Crystal record: Zr2V3Pt (P63/mmc)

The starting structure is a guess, made by putting other elements into another crystal's structure, and relaxing or resizing it with learned potentials.

Our DFT code relaxed the cell in r2SCAN, with our DFT code's soft PAW datasets, plane waves to 500 eV, Gaussian smearing of 0.1 eV. That geometry also served for the hybrid HSE06 (our DFT code). A copy was also relaxed with PBEsol (our DFT code) and the machine-learned potential MACE-MPA-0.

Computing times, on virtual CPUs of a shared AMD EPYC server
Method | k-points | One run
r2SCAN (our DFT code) | 7×7×4 | 54 s on 1 CPU
r2SCAN (VASP) | 7×7×4 | not given
PBEsol (our DFT code) | 7×7×4 | 35 s on 1 CPU
r2SCAN+SOC (our DFT code) | 7×7×4 | 97 s on 2 CPUs
HSE06 (our DFT code) | 7×7×4 | 1.7 min on 8 CPUs
HSEsol (our DFT code) | 7×7×4 | 99 s on 8 CPUs
MACE-MPA-0 | n/a | under 1 s on 1 CPU
One run is the wall time to compute the 12-atom cell from scratch, at fixed geometry with those k-points, plus any analysis of its bands, orbitals and charges, which differs between methods.

HSE06 tends to make a metal's bands too wide and its moments too large, so a GGA is often nearer to measurement. The density of states is a broadened average over interpolated bands, and can be 20% or more from the value at the Fermi level itself.

data_Zr2V3Pt
_symmetry_space_group_name_H-M 'P63/mmc'
_symmetry_Int_Tables_number 194
_cell_length_a 5.122
_cell_length_b 5.122
_cell_length_c 8.762
_cell_angle_alpha 90
_cell_angle_beta 90
_cell_angle_gamma 120
loop_
_atom_site_label
_atom_site_fract_x
_atom_site_fract_y
_atom_site_fract_z
V1 0.346 0.173 0.25
Zr1 0.3333 0.6667 0.0598
Pt1 0 0 0

Property | Method and value
Formation energy (eV/atom) | r2SCAN gives −0.463, PBEsol gives −0.442, MACE-MPA-0 gives −0.372
Volume per atom (Å³) | r2SCAN gives 16.59, PBEsol gives 16.17, MACE-MPA-0 gives 16.99
Bulk modulus (GPa) | PBEsol gives 182, MACE-MPA-0 gives 137
Density of states within 0.4 eV of E_F (states/eV per atom) | r2SCAN gives 0.92, HSE06 gives 0.59, PBEsol gives 1.01
Shear modulus (GPa) | PBEsol gives 74, MACE-MPA-0 gives 44
Debye temperature from elasticity (K) | PBEsol gives 376, MACE-MPA-0 gives 296
Highest phonon at Γ (cm⁻¹) | PBEsol gives 319, MACE-MPA-0 gives 207

It has no band gap in r2SCAN, and the states at the Fermi level are mainly V d. It has none in HSE06 or HSEsol either.

At 0 K, PBEsol finds no imaginary vibration at the zone centre.